Relaxed structures from a DFT study of a free-standing (112) film of 10 cation layers cut from tetragonal (P42/nmc) ZrO2; indexed on a 3.6 × 3.6 × 5.2 Å cell, bare

They can include metastable forms, forms that only their symmetry keeps from distorting, and reference structures, such as a clean host or a free molecule. Many lattices were held, and may come from another functional. Learned potentials proposed many of the starting structures, and made any amorphous part.

A film (40 O and 20 Zr atoms), relaxed in r2SCAN+rVV10:
60
Lattice="5.0837 0 0 0 7.2749 0 0 0 31.6" pbc="T T F"
O 3.279 5.805 6.993
O 0.89 1.657 7.303
O 3.353 2.337 7.695
Zr 2.293 0.289 7.751
Zr 2.418 4.225 7.757
O 1.001 5.903 7.837
Zr 4.921 2.102 8.983
O 3.744 0.159 9.231
O 1.038 3.775 9.283
O 3.575 4.398 9.426
O 1.229 0.554 9.625
Zr 0.03 5.83 9.573
O 3.974 2.129 10.949
O 1.378 5.678 11.085
Zr 2.653 0.507 11.238
Zr 2.624 4.019 11.309
O 3.912 6.068 11.457
O 1.535 2.354 11.588
O 1.366 0.242 12.906
O 3.923 3.908 12.89
Zr 0.111 2.273 13.044
Zr 0.105 5.918 13.084
O 3.876 0.695 13.199
O 1.379 4.294 13.249
O 1.339 2.131 14.716
O 3.884 5.796 14.689
Zr 2.623 0.503 14.866
Zr 2.633 4.148 14.907
O 3.884 2.508 15.075
O 1.349 6.147 15.088
O 3.893 0.365 16.507
O 1.342 4.004 16.52
Zr 0.091 2.363 16.686
Zr 0.081 6.009 16.729
O 1.345 0.717 16.904
O 3.88 4.384 16.877
O 3.92 2.221 18.343
O 1.334 5.819 18.396
Zr 2.647 0.595 18.513
Zr 2.653 4.24 18.548
O 1.382 2.606 18.704
O 3.908 6.271 18.691
O 4.072 4.16 20.008
O 1.366 0.446 20.137
Zr 0.081 2.498 20.284
Zr 0.111 6.006 20.359
O 3.913 0.843 20.508
O 1.428 4.384 20.648
Zr 2.569 0.689 22.021
O 3.77 5.965 21.97
O 1.023 2.112 22.169
O 3.57 2.745 22.319
O 1.202 6.359 22.364
Zr 2.377 4.421 22.617
O 3.54 0.616 23.757
Zr 4.957 2.291 23.84
Zr 4.833 6.232 23.846
O 0.805 4.179 23.9
O 3.424 4.873 24.297
O 0.734 0.711 24.607
